Relaxed crystal structures

MgTaRu2 (Fm-3m), relaxed in r2SCAN:
{"group": "Fm-3m", "cell": {"a": 6.22}, "sites": [["Mg", "4a", 0, 0, 0], ["Ta", "4b", 0.5, 0.5, 0.5], ["Ru", "8c", 0.25, 0.25, 0.25]]}

TaRuSi (Ima2), relaxed in r2SCAN:
{"group": "Ima2", "cell": {"a": 7.257, "b": 11.135, "c": 6.468}, "sites": [["Ta", "4b", 0.25, 0.0009, 0], ["Ta", "4b", 0.25, 0.2192, 0.3613], ["Ta", "4b", 0.25, 0.6963, 0.8755], ["Ru", "4a", 0, 0, 0.3326], ["Ru", "8c", 0.0331, 0.6242, 0.2044], ["Si", "4b", 0.25, 0.0286, 0.5838], ["Si", "8c", 0.0034, 0.6669, 0.5798]]}

Ta3Ru5B2 (P4/mbm), relaxed in r2SCAN:
{"group": "P4/mbm", "cell": {"a": 9.395, "c": 2.994}, "sites": [["Ta", "2a", 0, 0, 0], ["Ta", "4g", 0.1763, 0.6763, 0], ["Ru", "2c", 0, 0.5, 0.5], ["Ru", "8j", 0.0712, 0.2182, 0.5], ["B", "4g", 0.3787, 0.8787, 0]]}

LuTaRu2 (Fm-3m), relaxed in r2SCAN:
{"group": "Fm-3m", "cell": {"a": 6.439}, "sites": [["Lu", "4a", 0, 0, 0], ["Ta", "4b", 0.5, 0.5, 0.5], ["Ru", "8c", 0.25, 0.25, 0.25]]}

Ta2Ru3Cd (P4/mmm), relaxed in r2SCAN:
{"group": "P4/mmm", "cell": {"a": 3.173, "c": 9.579}, "sites": [["Ta", "2g", 0, 0, 0.1712], ["Ru", "1c", 0.5, 0.5, 0], ["Ru", "2h", 0.5, 0.5, 0.3101], ["Cd", "1b", 0, 0, 0.5]]}

Ta3NbRu2 (Cmmm), relaxed in r2SCAN:
{"group": "Cmmm", "cell": {"a": 4.514, "b": 13.656, "c": 3.176}, "sites": [["Ta", "2a", 0, 0, 0], ["Ta", "4i", 0, 0.3325, 0], ["Nb", "2c", 0.5, 0, 0.5], ["Ru", "4j", 0, 0.17, 0.5]]}

ScTi2TaRu4 (P4/mmm), relaxed in r2SCAN:
{"group": "P4/mmm", "cell": {"a": 4.41, "c": 6.249}, "sites": [["Ta", "1a", 0, 0, 0], ["Sc", "1d", 0.5, 0.5, 0.5], ["Ti", "1b", 0, 0, 0.5], ["Ti", "1c", 0.5, 0.5, 0], ["Ru", "4i", 0, 0.5, 0.2448]]}

TaRuB (Pmma), relaxed in r2SCAN:
{"group": "Pmma", "cell": {"a": 10.823, "b": 3.18, "c": 6.323}, "sites": [["Ta", "2e", 0.25, 0, 0.1443], ["Ta", "4i", 0.044, 0, 0.7775], ["Ru", "2f", 0.25, 0.5, 0.7984], ["Ru", "4j", 0.1251, 0.5, 0.4263], ["B", "2e", 0.25, 0, 0.5508], ["B", "4j", 0.0841, 0.5, 0.05]]}
